Relaxed surfaces of CoTi2Se4 (C2/m)

Miller indices refer to the conventional cell with roughly a = 13.2 Å, b = 3.6 Å, c = 6.1 Å, beta = 117.4°. A slab's termination, or an adsorbate's site, needn't be the most stable one. Unless it was free, the lattice is the bulk crystal's, which may come from another functional.

A (100) slab with H added as an adsorbate (Co4HSe16Ti8, net moment 2 μB), relaxed in r2SCAN with the first 15 atoms held:
29
Lattice="3.5948 6.2235 0 -3.6031 6.2235 0 0 0 26.5592" pbc="T T F"
Co 1.781 9.315 6.626
Se 1.772 5.21 7.479
Se -1.819 5.26 7.488
Se 0.047 2.058 7.556
Se -0.085 8.283 7.56
Ti -1.823 3.177 9.113
Ti 1.783 3.253 9.067
Ti 0.036 6.159 9.074
Ti 3.523 6.158 9.056
Se -1.831 7.279 10.524
Se -0.026 4.152 10.623
Se 1.787 7.285 10.599
Se -0.016 10.386 10.624
Co -0.051 6.252 12.002
Co -3.587 6.244 12.061
Se -0.031 2.103 13.444
Se -0.017 8.327 13.437
Se -1.819 5.206 13.534
Se 1.771 5.218 13.456
Ti 1.775 3.092 14.954
Ti 0.018 6.33 15.001
Ti 3.532 6.324 15.011
Ti 1.775 9.261 15.023
Se -0.032 4.184 16.485
Se -1.824 7.285 16.55
Se -0.018 10.405 16.476
Se 1.773 7.284 16.579
Co 1.775 3.179 17.722
H 1.806 3.227 19.264

A (100) slab with H added as an adsorbate (Co4HSe16Ti8, net moment 3.1 μB), relaxed in r2SCAN with the first 15 atoms held:
29
Lattice="3.5948 6.2235 0 -3.6031 6.2235 0 0 0 26.5592" pbc="T T F"
Co 1.781 9.315 6.626
Se 1.772 5.21 7.479
Se -1.819 5.26 7.488
Se 0.047 2.058 7.556
Se -0.085 8.283 7.56
Ti -1.823 3.177 9.113
Ti 1.783 3.253 9.067
Ti 0.036 6.159 9.074
Ti 3.523 6.158 9.056
Se -1.831 7.279 10.524
Se -0.026 4.152 10.623
Se 1.787 7.285 10.599
Se -0.016 10.386 10.624
Co -0.051 6.252 12.002
Co -3.587 6.244 12.061
Se -0.001 2.15 13.362
Se 1.784 5.183 13.38
Se -1.833 5.206 13.512
Se 0.024 8.363 13.457
Ti -1.842 9.25 14.944
Ti 0.102 0.256 14.983
Ti -1.679 3.028 15.013
Ti -0.097 6.354 14.964
Co 1.86 5.255 15.673
Se -0.033 4.185 16.539
Se 0.089 10.36 16.472
Se -1.791 7.337 16.589
Se 1.783 7.371 16.63
H 0.076 10.084 17.927

A (100) slab with OH added as an adsorbate (Co4HOSe16Ti8, net moment 2 μB), relaxed in r2SCAN with the first 15 atoms held:
30
Lattice="3.5948 6.2235 0 -3.6031 6.2235 0 0 0 26.5592" pbc="T T F"
Co 1.781 9.315 6.626
Se 1.772 5.21 7.479
Se -1.819 5.26 7.488
Se 0.047 2.058 7.556
Se -0.085 8.283 7.56
Ti -1.823 3.177 9.113
Ti 1.783 3.253 9.067
Ti 0.036 6.159 9.074
Ti 3.523 6.158 9.056
Se -1.831 7.279 10.524
Se -0.026 4.152 10.623
Se 1.787 7.285 10.599
Se -0.016 10.386 10.624
Co -0.051 6.252 12.002
Co -3.587 6.244 12.061
Se -0.025 2.105 13.446
Se -0.015 8.328 13.439
Se -1.815 5.207 13.529
Se 1.775 5.218 13.459
Ti -0.055 0.101 15.005
Ti 1.779 3.098 14.97
Ti 0.019 6.333 15
Ti 1.776 9.262 15.016
Se -0.037 4.187 16.485
Se -1.82 7.277 16.549
Se -0.009 10.409 16.478
Se 1.779 7.286 16.573
Co 1.776 3.192 17.701
O -1.797 9.222 19.463
H 1.845 3.781 20.022
